Relaxed structures from a DFT study of Cl on O's site in amorphous Ga2O3

They can include metastable forms and reference structures, such as a clean host or a free molecule. Learned potentials proposed many of the starting structures, and made any amorphous part.

A periodic cell (1 Cl, 72 Ga and 107 O atoms, charge +1), relaxed in r2SCAN:
180
Lattice="12.7443 0 0 0 12.7443 0 0 0 12.7443" pbc="T T T"
O 3.44 11.159 0.231
Ga 7.841 12.086 0.361
O 4.119 3.846 0.451
O 9.844 7.729 0.539
O 0.878 12.389 0.498
O 8.906 10.541 0.63
Ga 1.689 10.705 0.626
Ga 8.062 7.088 0.712
O 6.191 11.289 0.712
O 10.834 4.047 0.801
Ga 11.768 12.4 0.832
O 1.54 5.301 0.878
O 7.81 5.322 0.939
O 5.253 6.311 0.86
Ga 5.931 4.488 0.984
O 0.96 2.629 1.126
Ga 8.749 3.714 1.134
Ga 5.975 9.487 1.117
Ga 2.056 1.131 1.267
O 12.67 7.574 1.28
O 6.923 2.908 1.35
Ga 11.983 2.876 1.638
Ga 2.637 3.949 1.627
O 11.515 10.736 1.609
O 8.341 0.523 1.662
O 11.185 1.154 1.695
Ga 4.518 11.795 1.665
O 7.141 8.297 1.828
Ga 10.957 7.326 1.92
O 3.096 7.654 2.007
Ga 1.487 6.711 2.103
O 1.499 9.913 2.282
O 5.33 0.495 2.399
O 3.036 2.375 2.438
O 4.703 10.097 2.441
Ga 9.673 10.421 2.353
Ga 6.928 1.48 2.52
Ga 4.543 6.445 2.644
O 2.761 12.607 2.581
O 9.319 3.11 2.752
O 5.623 4.9 2.901
Ga 3.139 9.244 2.936
O 2.977 5.277 2.991
O 10.639 8.85 3.019
Ga 9.633 1.149 3.057
O 10.414 6.174 3.148
Ga 12.533 10.106 3.105
O 12.082 3.752 3.283
Ga 4.151 1.428 3.477
O 8.096 10.143 3.537
Ga 10.349 4.416 3.584
O 10.03 11.91 3.596
O 5.335 7.712 3.827
Ga 7.022 8.594 3.791
O 0.113 11.8 3.778
O 0.865 6.556 3.861
O 7.951 1.131 4.044
O 5.702 2.223 4.211
O 8.26 7.292 4.304
Ga 1.749 12.647 4.252
O 10.829 1.642 4.445
Ga 5.607 4.029 4.487
Ga 9.961 7.998 4.599
Ga 12.679 2.745 4.718
Ga 2.184 5.39 4.736
O 3.037 9.064 4.707
Ga 11.647 0.057 4.779
O 12.629 9.258 4.792
O 3.135 1.238 5.006
O 1.639 3.616 4.996
Ga 8.977 11.126 4.954
O 0.531 1.059 5.153
O 9.378 4.491 5.174
Ga 0.055 7.323 5.325
O 2.655 11.543 5.401
Ga 6.85 0.946 5.488
Ga 8.127 5.846 5.509
Ga 4.545 8.149 5.531
O 9.919 9.633 5.521
O 3.336 6.636 5.574
O 4.209 4.142 5.742
O 6.601 4.93 5.728
O 6.347 9.328 5.708
O 11.016 6.983 5.779
O 5.404 12.423 5.818
Ga 2.95 2.822 6.137
O 11.876 3.61 6.146
Ga 1.987 9.907 6.057
O 7.894 12.065 6.078
Ga 11.609 10.104 6.302
O 10.852 11.927 6.25
O 1.032 5.818 6.441
Ga 3.689 0.012 6.455
Ga 6.433 11.016 6.536
Ga 10.096 3.481 6.588
O 1.04 8.215 6.716
O 5.592 7.179 6.822
O 6.944 2.061 6.946
O 8.441 7.043 6.902
O 0.514 10.869 6.925
Ga 5.121 5.353 6.997
Ga 2.508 7.007 7.223
O 3.39 9.117 7.184
O 9.74 1.858 7.333
Ga 0.412 4.305 7.263
Ga 7.062 8.253 7.311
O 3.938 1.683 7.351
Ga 10.162 6.801 7.647
O 1.962 3.348 7.677
O 11.206 8.852 7.684
O 9.664 4.838 7.816
O 8.141 9.911 7.85
Ga 10.625 0.122 7.857
O 2.801 11.912 8.012
O 3.599 5.74 8.076
Ga 5.428 2.299 8.216
O 5.627 10.771 8.192
O 12.37 0.737 8.252
Ga 8.108 1.51 8.334
Ga 0.042 7.898 8.267
Ga 0.914 12.077 8.305
O 5.719 4.148 8.39
O 11.872 6.357 8.466
Ga 3.84 10.377 8.472
O 12.323 3.819 8.839
Ga 9.79 9.622 8.828
O 11.005 11.139 9.037
O 9.209 0.179 9.091
O 6.334 0.898 9.06
O 1.893 7.314 9.11
O 6.641 8.326 9.201
O 9.574 7.711 9.269
Ga 2.548 3.145 9.415
Ga 8.908 4.414 9.428
Cl 0.622 9.623 9.455
Ga 7.067 10.15 9.478
Ga 12.464 2.117 9.555
O 8.068 2.802 9.716
Ga 3.22 6.087 9.844
O 7.6 5.622 9.851
O 1.473 1.794 10.048
O 4.201 2.659 10.024
Ga 11.887 5.311 10.012
Ga 5.993 4.765 10.121
Ga 7.949 7.388 10.098
O 3.587 9.566 10.131
O 0.812 12.016 10.289
O 8.786 10.071 10.418
Ga 5.591 0.089 10.481
O 2.247 4.661 10.481
O 3.835 12.209 10.515
O 10.187 4.927 10.629
O 4.941 6.201 10.585
O 10.999 1.962 10.681
Ga 2.176 8.519 10.684
Ga 11.858 11.07 10.683
Ga 9.807 0.517 10.833
O 6.144 11.074 10.809
Ga 2.246 0.34 10.964
O 0.033 6.721 11.208
O 12.535 4.09 11.373
Ga 4.455 10.531 11.484
O 8.163 0.395 11.604
Ga 7.392 2.274 11.556
O 2.789 7.051 11.601
O 11.252 9.429 11.57
O 6.19 3.8 11.668
Ga 10.726 3.531 11.774
O 7.851 7.984 11.836
O 5.796 1.261 11.903
Ga 4.414 2.539 11.916
Ga 1.114 5.272 11.866
O 10.999 12.219 11.852
Ga 9.366 9.276 12.034
O 8.97 2.91 12.248
Ga 4.559 7.14 12.169
O 1.255 9.348 12.163
Ga 12.472 8.22 12.272
O 2.976 1.302 12.392
O 5.011 8.917 12.394

A periodic cell (1 Cl, 72 Ga and 107 O atoms, charge +1), relaxed in HSE06:
180
Lattice="12.7443 0 0 0 12.7443 0 0 0 12.7443" pbc="T T T"
O 3.447 11.159 0.234
Ga 7.848 12.086 0.365
O 4.128 3.833 0.453
O 9.838 7.729 0.548
O 0.878 12.378 0.511
O 8.915 10.543 0.632
Ga 1.698 10.703 0.628
Ga 8.067 7.081 0.706
O 6.199 11.283 0.714
O 10.831 4.015 0.796
Ga 11.771 12.39 0.837
O 1.555 5.302 0.866
O 7.798 5.319 0.937
O 5.228 6.305 0.859
Ga 5.923 4.488 0.996
O 0.953 2.621 1.136
Ga 8.732 3.706 1.128
Ga 5.97 9.484 1.113
Ga 2.055 1.132 1.263
O 12.663 7.561 1.279
O 6.913 2.915 1.365
Ga 11.975 2.853 1.64
Ga 2.643 3.949 1.622
O 11.518 10.733 1.628
O 8.327 0.525 1.668
O 11.181 1.137 1.698
Ga 4.528 11.792 1.663
O 7.132 8.286 1.814
Ga 10.952 7.322 1.926
O 3.082 7.652 2.034
Ga 1.481 6.7 2.105
O 1.507 9.919 2.287
O 5.32 0.493 2.404
O 3.034 2.378 2.432
O 4.697 10.093 2.428
Ga 9.678 10.41 2.354
Ga 6.915 1.48 2.52
Ga 4.53 6.444 2.642
O 2.754 12.622 2.589
O 9.312 3.106 2.742
O 5.604 4.903 2.905
Ga 3.139 9.244 2.947
O 2.962 5.277 2.989
O 10.626 8.839 3.021
Ga 9.617 1.146 3.059
O 10.41 6.152 3.128
Ga 12.544 10.116 3.112
O 12.07 3.732 3.283
Ga 4.139 1.431 3.475
O 8.095 10.117 3.532
Ga 10.342 4.405 3.573
O 10.011 11.9 3.593
O 5.337 7.711 3.82
Ga 7.029 8.568 3.772
O 0.109 11.799 3.795
O 0.859 6.557 3.864
O 7.932 1.131 4.041
O 5.688 2.227 4.207
O 8.269 7.288 4.31
Ga 1.743 12.654 4.251
O 10.809 1.634 4.44
Ga 5.61 4.029 4.488
Ga 9.957 8.018 4.611
Ga 12.689 2.759 4.719
Ga 2.177 5.403 4.737
O 3.067 9.095 4.721
Ga 11.64 0.065 4.775
O 12.611 9.257 4.787
Ga 8.959 11.112 4.936
O 3.133 1.25 5.011
O 1.641 3.634 5.019
O 0.524 1.072 5.122
O 9.389 4.487 5.173
Ga 0.052 7.334 5.323
O 2.641 11.562 5.411
Ga 6.843 0.935 5.487
Ga 8.138 5.838 5.51
Ga 4.556 8.144 5.524
O 9.921 9.649 5.524
O 3.321 6.652 5.566
O 4.217 4.154 5.744
O 6.611 4.926 5.723
O 6.343 9.32 5.718
O 11.016 6.997 5.776
O 5.399 12.42 5.824
Ga 2.964 2.834 6.142
Ga 2.008 9.92 6.079
O 7.879 12.045 6.057
O 11.887 3.601 6.155
Ga 11.617 10.111 6.304
O 10.878 11.935 6.258
Ga 3.687 0.022 6.454
O 1.028 5.827 6.453
Ga 6.422 11.008 6.533
Ga 10.107 3.484 6.587
O 1.041 8.221 6.709
O 5.595 7.171 6.809
O 6.946 2.037 6.95
O 8.444 7.041 6.896
O 0.525 10.856 6.945
Ga 5.126 5.351 7
Ga 2.508 7.016 7.22
O 3.385 9.125 7.2
O 3.952 1.688 7.345
O 9.746 1.864 7.332
Ga 0.431 4.3 7.257
Ga 7.064 8.249 7.305
Ga 10.165 6.804 7.642
O 1.98 3.353 7.684
O 11.21 8.861 7.68
O 9.67 4.84 7.812
Ga 10.636 0.13 7.856
O 8.138 9.906 7.855
O 2.805 11.916 8.012
O 3.607 5.764 8.074
Ga 5.436 2.296 8.217
O 5.627 10.77 8.192
O 12.375 0.732 8.268
Ga 8.12 1.515 8.333
Ga 0.042 7.901 8.254
Ga 0.918 12.07 8.316
O 5.711 4.145 8.394
O 11.866 6.372 8.475
Ga 3.842 10.386 8.477
O 12.344 3.826 8.838
Ga 9.786 9.622 8.824
O 10.996 11.133 9.049
O 9.228 0.195 9.093
O 6.343 0.914 9.078
O 1.895 7.328 9.105
O 6.647 8.32 9.191
O 9.572 7.714 9.255
Ga 2.544 3.149 9.427
Ga 8.91 4.422 9.421
Cl 0.603 9.611 9.471
Ga 7.066 10.141 9.476
Ga 12.464 2.125 9.557
O 8.076 2.81 9.705
O 7.602 5.624 9.847
Ga 3.217 6.096 9.839
O 4.19 2.654 10.029
Ga 11.889 5.313 10.007
O 1.468 1.798 10.052
Ga 5.997 4.768 10.12
Ga 7.955 7.389 10.089
O 3.576 9.585 10.135
O 0.823 12.006 10.287
O 8.78 10.051 10.418
Ga 5.591 0.089 10.48
O 2.246 4.673 10.477
O 3.838 12.216 10.52
O 10.192 4.92 10.617
O 4.937 6.193 10.584
O 11.004 1.965 10.685
Ga 2.177 8.527 10.681
Ga 11.856 11.064 10.685
Ga 9.817 0.518 10.837
O 6.138 11.074 10.799
Ga 2.251 0.346 10.955
O 0.036 6.721 11.214
O 12.529 4.099 11.368
Ga 7.392 2.275 11.532
Ga 4.457 10.534 11.484
O 8.18 0.397 11.613
O 2.8 7.065 11.586
O 11.254 9.429 11.587
O 6.187 3.791 11.653
Ga 10.721 3.533 11.77
O 7.869 7.968 11.829
O 5.805 1.261 11.895
Ga 4.422 2.534 11.913
Ga 1.109 5.27 11.862
O 11.015 12.223 11.851
Ga 9.368 9.271 12.038
O 8.956 2.922 12.238
Ga 4.563 7.14 12.16
O 1.258 9.347 12.167
Ga 12.479 8.218 12.275
O 2.972 1.3 12.389
O 5.016 8.916 12.388

A periodic cell (72 Ga and 108 O atoms), relaxed in r2SCAN:
180
Lattice="12.7443 0 0 0 12.7443 0 0 0 12.7443" pbc="T T T"
O 3.428 11.152 0.218
Ga 7.854 12.086 0.31
O 4.167 3.787 0.488
O 0.905 12.402 0.495
O 9.787 7.734 0.638
O 8.91 10.538 0.624
Ga 1.675 10.704 0.637
O 10.849 4.008 0.724
Ga 8.029 7.103 0.74
O 6.202 11.314 0.737
Ga 11.78 12.345 0.733
O 1.58 5.278 0.855
O 7.769 5.331 0.926
O 5.179 6.315 0.859
O 0.948 2.615 1.033
Ga 5.921 4.51 1.014
Ga 8.718 3.72 1.111
Ga 5.965 9.516 1.122
Ga 2.049 1.133 1.239
O 12.676 7.516 1.28
O 6.912 2.949 1.404
O 8.325 0.537 1.617
O 11.175 1.102 1.609
Ga 11.971 2.828 1.576
Ga 2.674 3.954 1.628
O 11.525 10.718 1.606
Ga 4.499 11.816 1.649
Ga 10.967 7.305 1.943
O 7.072 8.283 1.85
O 3.084 7.665 2.003
Ga 1.487 6.69 2.114
O 1.494 9.915 2.296
Ga 9.7 10.403 2.329
O 5.299 0.543 2.361
O 4.684 10.121 2.442
Ga 6.918 1.476 2.49
O 2.944 2.389 2.491
O 2.77 12.616 2.569
O 9.343 3.099 2.704
Ga 4.535 6.478 2.661
O 5.609 4.933 2.929
Ga 3.13 9.251 2.944
Ga 9.627 1.132 2.995
O 2.959 5.3 2.994
O 10.695 8.846 3.049
O 10.42 6.135 3.146
Ga 12.528 10.091 3.118
O 12.107 3.724 3.221
Ga 4.137 1.461 3.469
O 8.113 10.112 3.52
Ga 10.369 4.381 3.565
O 10.024 11.904 3.57
Ga 7.003 8.587 3.821
O 0.117 11.794 3.758
O 0.862 6.58 3.889
O 5.304 7.729 3.876
O 7.938 1.119 4.007
O 5.688 2.239 4.224
Ga 1.753 12.637 4.231
O 8.272 7.297 4.306
O 10.824 1.635 4.373
Ga 5.634 4.049 4.513
Ga 9.958 8.033 4.624
Ga 11.647 0.065 4.721
Ga 12.717 2.752 4.666
Ga 2.177 5.405 4.748
O 2.991 9.029 4.702
O 12.663 9.297 4.842
Ga 8.964 11.122 4.914
O 3.143 1.231 5.009
O 1.663 3.621 5.02
O 0.535 1.067 5.1
O 9.389 4.475 5.156
Ga 0.063 7.349 5.383
O 2.625 11.533 5.396
Ga 6.848 0.945 5.463
Ga 8.165 5.851 5.53
O 9.933 9.671 5.525
O 3.318 6.627 5.637
Ga 4.497 8.166 5.598
O 6.385 9.332 5.726
O 4.227 4.159 5.761
O 6.625 4.952 5.752
O 11.018 7.01 5.78
O 5.426 12.399 5.806
O 11.898 3.605 6.092
Ga 1.974 9.884 6.069
O 7.922 12.078 6.055
Ga 2.99 2.819 6.152
O 10.944 11.952 6.241
Ga 11.63 10.131 6.334
Ga 3.707 0.002 6.432
O 1.011 5.791 6.442
Ga 10.132 3.52 6.589
Ga 6.485 11.018 6.562
O 5.592 7.186 6.848
O 1.032 8.218 6.781
O 6.981 2.047 6.93
O 8.477 7.071 6.905
Ga 5.1 5.373 7.033
O 3.457 9.185 7.136
O 0.551 10.777 7.072
Ga 0.442 4.245 7.233
O 4.009 1.685 7.322
O 9.804 1.882 7.312
Ga 2.416 6.917 7.268
Ga 7.079 8.253 7.318
O 1.991 3.317 7.698
Ga 10.224 6.892 7.665
O 11.182 8.891 7.698
Ga 10.72 0.176 7.82
O 9.693 4.882 7.8
O 8.144 9.926 7.861
O 2.855 11.958 7.99
O 3.578 5.72 8.146
Ga 5.474 2.303 8.22
O 5.664 10.813 8.215
O 12.442 0.73 8.311
Ga 8.169 1.489 8.289
O 5.737 4.156 8.399
Ga 0.051 8.122 8.438
Ga 3.868 10.424 8.445
Ga 0.968 12.03 8.367
O 11.905 6.482 8.515
O 12.304 3.813 8.789
Ga 9.799 9.674 8.863
O 9.236 0.101 8.964
O 6.392 0.914 9.074
O 1.878 7.359 9.075
O 11.053 11.127 9.114
O 6.639 8.328 9.207
O 9.557 7.748 9.288
Ga 2.575 3.144 9.45
Ga 8.9 4.44 9.389
Ga 7.079 10.145 9.492
Ga 12.484 2.145 9.639
O 8.118 2.796 9.651
O 0.422 9.315 9.756
O 7.585 5.622 9.866
Ga 3.15 6.166 9.91
O 4.227 2.631 10.029
Ga 11.874 5.304 9.96
O 1.503 1.773 10.087
Ga 5.958 4.78 10.142
Ga 7.944 7.388 10.107
O 3.519 9.638 10.085
O 1.008 11.836 10.259
O 8.781 10.113 10.443
Ga 5.647 0.058 10.466
O 2.242 4.659 10.517
O 3.897 12.225 10.508
O 10.197 4.864 10.602
Ga 1.999 8.701 10.55
Ga 12.131 10.716 10.595
Ga 9.94 0.186 10.707
O 10.964 1.817 10.653
O 4.889 6.179 10.652
O 6.157 11.046 10.835
Ga 2.299 0.31 10.968
O 12.516 3.874 11.271
O 12.726 6.529 11.283
Ga 7.465 2.213 11.426
O 8.296 0.317 11.533
O 2.743 7.247 11.518
Ga 4.431 10.525 11.459
O 6.201 3.736 11.628
O 11.205 9.248 11.586
Ga 10.681 3.412 11.716
O 11.192 11.998 11.736
O 7.863 7.985 11.845
O 5.902 1.212 11.898
Ga 4.512 2.508 11.918
Ga 1.018 5.061 11.894
Ga 9.376 9.254 12.041
O 8.929 2.916 12.236
Ga 4.465 7.195 12.189
Ga 12.493 8.113 12.245
O 1.147 9.416 12.175
O 3.05 1.275 12.406
O 5.022 8.944 12.387

A periodic cell (1 Cl, 72 Ga and 107 O atoms, charge -1), relaxed in r2SCAN:
180
Lattice="12.7443 0 0 0 12.7443 0 0 0 12.7443" pbc="T T T"
O 3.554 11.291 0.309
Ga 8.004 12.06 0.261
O 4.185 3.951 0.36
O 9.78 7.634 0.549
O 8.976 10.482 0.641
O 10.856 3.97 0.669
O 1.575 5.244 0.748
Ga 8.014 7.048 0.749
O 6.354 11.286 0.741
O 0.918 12.69 0.749
Ga 1.764 11.05 0.776
O 7.796 5.271 0.926
O 5.318 6.369 0.873
Ga 11.81 12.497 0.949
Ga 5.943 4.492 1.018
Ga 8.755 3.678 1.074
Ga 6.079 9.483 1.071
O 12.695 7.5 1.159
Ga 2.202 1.261 1.298
O 6.91 2.907 1.394
O 1.098 2.753 1.464
O 8.418 0.525 1.594
Ga 12.034 2.959 1.643
Ga 2.726 3.993 1.614
O 11.561 10.809 1.691
Ga 4.73 11.768 1.674
O 11.221 1.256 1.787
Ga 11.003 7.369 1.854
O 7.156 8.283 1.877
Ga 1.478 6.68 1.99
O 3.086 7.675 1.975
O 3.421 2.43 2.283
O 1.58 10.004 2.284
O 4.795 10.066 2.443
Ga 9.713 10.458 2.362
Ga 6.995 1.433 2.455
O 5.457 0.402 2.55
Ga 4.552 6.497 2.631
O 9.313 3.172 2.733
O 2.84 12.72 2.664
O 5.596 4.925 2.917
O 2.955 5.335 2.948
Ga 3.188 9.255 2.918
O 10.618 8.865 2.966
Ga 9.663 1.221 3.06
O 10.409 6.255 3.122
Ga 12.609 10.164 3.1
O 12.034 3.846 3.296
Ga 4.192 1.374 3.509
Ga 10.308 4.505 3.545
O 8.093 10.191 3.539
O 10.036 11.968 3.603
O 0.846 6.617 3.803
Ga 6.976 8.668 3.825
O 0.157 11.86 3.774
O 5.299 7.738 3.873
O 7.972 1.158 4.013
O 5.694 2.229 4.297
O 8.231 7.362 4.31
Ga 1.764 12.714 4.278
O 10.828 1.701 4.479
Ga 5.606 4.043 4.504
Ga 9.948 8.055 4.538
Ga 11.662 0.097 4.737
Ga 12.653 2.81 4.707
Ga 2.122 5.446 4.688
O 3.015 9.101 4.694
O 12.594 9.302 4.751
O 1.645 3.651 4.909
Ga 8.958 11.183 4.946
O 3.131 1.294 5.025
O 0.523 1.13 5.14
O 9.361 4.608 5.149
Ga 0.026 7.383 5.285
Ga 6.808 0.981 5.44
O 2.665 11.588 5.409
Ga 8.079 5.933 5.503
O 9.918 9.691 5.496
O 3.263 6.649 5.612
Ga 4.46 8.172 5.582
O 4.209 4.199 5.749
O 6.59 4.977 5.73
O 6.348 9.38 5.739
O 10.979 7.1 5.781
O 5.37 12.455 5.864
Ga 2.951 2.88 6.096
Ga 1.969 9.955 6.066
O 7.845 12.102 6.052
O 11.874 3.644 6.18
O 10.831 12.016 6.219
Ga 11.581 10.172 6.298
O 0.944 5.83 6.379
Ga 3.661 0.049 6.511
Ga 10.079 3.642 6.561
Ga 6.4 11.062 6.596
O 0.986 8.261 6.68
O 5.559 7.217 6.822
O 0.472 10.989 6.83
O 6.924 2.062 6.923
O 8.387 7.102 6.918
Ga 5.082 5.4 7.034
O 3.359 9.173 7.184
O 9.67 2.027 7.253
Ga 0.403 4.335 7.296
Ga 2.382 6.911 7.256
Ga 7.019 8.312 7.335
O 3.917 1.746 7.366
Ga 10.651 0.475 7.635
O 2.011 3.488 7.609
Ga 10.102 6.955 7.641
O 9.652 4.921 7.845
O 11.17 9.019 7.777
O 8.131 9.941 7.942
O 2.773 11.941 8.023
O 12.376 0.848 8.19
Ga 5.442 2.324 8.206
O 3.593 5.791 8.18
O 5.569 10.736 8.234
Ga 8.075 1.427 8.263
O 5.775 4.181 8.345
Ga 0.044 7.99 8.3
Ga 0.868 12.161 8.319
O 11.769 6.469 8.409
Ga 3.752 10.37 8.552
O 9.213 0.05 8.752
O 12.432 3.855 8.935
O 6.304 0.848 9.011
O 1.65 7.164 9.011
Ga 9.813 9.717 9.018
O 6.595 8.293 9.222
Ga 2.647 3.237 9.327
O 9.535 7.742 9.319
Cl 0.783 9.825 9.257
Ga 8.847 4.347 9.395
Ga 7.025 10.111 9.529
O 8.034 2.722 9.634
O 10.954 11.188 9.632
O 1.649 1.787 9.783
Ga 12.549 2.092 9.76
Ga 11.699 5.309 9.831
O 7.6 5.579 9.909
O 4.304 2.762 9.98
Ga 3.066 6.202 9.955
Ga 5.946 4.726 10.124
Ga 7.907 7.362 10.125
O 3.421 9.572 10.222
O 0.788 12.24 10.275
Ga 5.604 0.034 10.452
O 10.865 1.661 10.451
O 2.207 4.623 10.511
O 8.696 10.038 10.537
O 3.842 12.223 10.51
Ga 9.996 12.679 10.537
O 10.208 4.586 10.584
O 4.894 6.13 10.612
O 6.091 11.031 10.839
Ga 2.297 0.428 10.883
Ga 1.854 8.709 11.072
Ga 12.209 10.892 11.094
O 12.452 6.011 11.341
O 8.325 0.205 11.411
Ga 7.488 2.121 11.409
O 12.642 3.157 11.517
Ga 4.38 10.525 11.494
O 6.27 3.695 11.615
O 2.875 7.219 11.582
O 11.261 9.16 11.574
Ga 10.714 3.142 11.705
O 5.879 1.192 11.874
Ga 4.543 2.582 11.883
Ga 0.904 4.673 11.869
O 7.785 7.93 11.87
Ga 12.588 7.831 11.967
O 1.074 10.284 12.048
O 11.143 12.126 12.033
Ga 4.613 7.165 12.146
Ga 9.429 9.165 12.074
O 2.985 1.442 12.322
O 8.958 2.745 12.271
O 5.033 8.956 12.41

A periodic cell (1 Cl, 72 Ga and 107 O atoms, charge -1), relaxed in HSE06:
180
Lattice="12.7443 0 0 0 12.7443 0 0 0 12.7443" pbc="T T T"
O 3.565 11.289 0.31
Ga 8.018 12.058 0.263
O 4.202 3.925 0.374
O 9.777 7.632 0.554
O 8.99 10.483 0.645
O 10.846 3.942 0.668
O 1.588 5.255 0.736
Ga 8.022 7.038 0.745
O 6.371 11.272 0.74
Ga 1.776 11.054 0.777
O 0.92 12.683 0.768
O 7.779 5.267 0.927
O 5.284 6.361 0.88
Ga 11.816 12.483 0.958
Ga 8.735 3.669 1.067
Ga 5.93 4.497 1.052
Ga 6.076 9.473 1.069
O 12.683 7.484 1.168
Ga 2.192 1.27 1.295
O 1.084 2.761 1.417
O 6.9 2.916 1.406
O 8.405 0.531 1.591
Ga 12.025 2.938 1.639
Ga 2.722 4.001 1.602
O 11.566 10.802 1.714
Ga 4.756 11.763 1.656
O 11.219 1.237 1.792
Ga 10.993 7.358 1.863
O 7.148 8.267 1.867
Ga 1.471 6.678 1.996
O 3.071 7.681 2.004
O 3.375 2.445 2.306
O 1.595 10.02 2.292
O 4.796 10.068 2.43
Ga 9.719 10.442 2.367
O 5.433 0.424 2.521
Ga 6.983 1.433 2.45
Ga 4.533 6.5 2.636
O 2.824 0.001 2.678
O 9.304 3.161 2.721
O 5.576 4.931 2.933
O 2.936 5.34 2.944
Ga 3.195 9.264 2.931
O 10.592 8.845 2.969
Ga 9.648 1.215 3.058
O 10.397 6.222 3.099
Ga 12.631 10.179 3.111
O 12.027 3.822 3.29
Ga 4.172 1.379 3.503
Ga 10.302 4.485 3.534
O 8.088 10.167 3.538
O 10.017 11.958 3.598
O 0.836 6.618 3.808
Ga 6.981 8.645 3.815
O 0.154 11.865 3.792
O 5.297 7.743 3.866
O 7.949 1.148 4.005
O 5.678 2.228 4.294
O 8.236 7.357 4.319
Ga 1.759 12.726 4.281
O 10.808 1.694 4.472
Ga 5.609 4.039 4.513
Ga 9.938 8.079 4.556
Ga 11.653 0.108 4.73
Ga 12.662 2.824 4.707
Ga 2.112 5.459 4.689
O 3.041 9.13 4.708
O 12.569 9.303 4.744
O 1.645 3.67 4.937
Ga 8.94 11.174 4.932
O 3.129 1.307 5.034
O 0.513 1.144 5.115
O 9.371 4.599 5.146
Ga 0.022 7.396 5.283
Ga 6.796 0.972 5.438
O 2.652 11.606 5.418
Ga 8.091 5.923 5.504
O 9.917 9.71 5.501
O 3.25 6.663 5.602
Ga 4.467 8.168 5.58
O 6.603 4.968 5.73
O 6.346 9.371 5.749
O 4.218 4.209 5.756
O 10.977 7.113 5.776
O 5.365 12.448 5.863
O 7.832 12.085 6.037
Ga 2.966 2.889 6.105
Ga 1.989 9.969 6.089
O 11.883 3.641 6.182
O 10.856 12.027 6.221
Ga 11.586 10.182 6.3
O 0.942 5.84 6.39
Ga 3.661 0.056 6.508
Ga 10.091 3.645 6.559
Ga 6.39 11.053 6.593
O 0.986 8.27 6.671
O 5.564 7.208 6.808
O 0.482 10.98 6.847
O 6.922 2.037 6.927
O 8.393 7.101 6.911
Ga 5.088 5.397 7.04
O 9.68 2.033 7.248
O 3.359 9.178 7.198
Ga 0.423 4.329 7.285
Ga 2.382 6.92 7.251
Ga 7.023 8.307 7.33
O 3.932 1.745 7.362
Ga 10.663 0.485 7.629
O 2.027 3.488 7.62
Ga 10.105 6.957 7.639
O 9.656 4.925 7.836
O 11.172 9.031 7.774
O 8.13 9.937 7.949
O 2.778 11.942 8.02
O 12.38 0.842 8.204
Ga 5.445 2.316 8.218
O 3.602 5.816 8.174
O 5.569 10.738 8.235
Ga 8.088 1.431 8.259
Ga 0.047 7.993 8.289
Ga 0.875 12.158 8.329
O 5.761 4.174 8.354
O 11.763 6.485 8.419
Ga 3.753 10.377 8.558
O 9.235 0.067 8.751
O 12.44 3.863 8.919
O 6.322 0.864 9.035
O 1.652 7.172 8.999
Ga 9.809 9.714 9.018
O 6.602 8.286 9.211
Ga 2.641 3.234 9.343
O 9.534 7.746 9.307
Cl 0.767 9.817 9.268
Ga 8.855 4.356 9.386
Ga 7.024 10.101 9.525
O 8.053 2.729 9.619
O 10.943 11.177 9.654
O 1.637 1.794 9.803
Ga 12.545 2.109 9.76
Ga 11.711 5.309 9.825
O 7.607 5.584 9.896
Ga 3.069 6.209 9.945
O 4.288 2.734 9.982
Ga 5.959 4.735 10.121
Ga 7.915 7.366 10.118
O 3.41 9.59 10.226
O 0.813 12.223 10.271
Ga 5.608 0.03 10.453
O 10.878 1.66 10.466
O 2.211 4.633 10.506
O 8.687 10.009 10.538
O 3.85 12.226 10.513
Ga 10.011 12.681 10.54
O 10.217 4.587 10.567
O 4.896 6.123 10.615
O 6.088 11.026 10.83
Ga 2.306 0.43 10.879
Ga 1.851 8.712 11.078
Ga 12.212 10.882 11.102
O 12.452 6.017 11.334
O 8.346 0.199 11.416
Ga 7.49 2.12 11.382
O 12.631 3.191 11.494
Ga 4.383 10.523 11.492
O 6.266 3.676 11.583
O 2.89 7.23 11.561
O 11.261 9.155 11.589
Ga 10.707 3.151 11.698
O 5.893 1.186 11.87
Ga 4.558 2.573 11.878
Ga 0.905 4.686 11.864
O 7.797 7.91 11.866
Ga 12.587 7.83 11.978
O 11.164 12.124 12.038
Ga 4.616 7.162 12.14
Ga 9.431 9.16 12.078
O 1.078 10.287 12.057
O 2.994 1.429 12.328
O 8.943 2.759 12.256
O 5.04 8.951 12.405
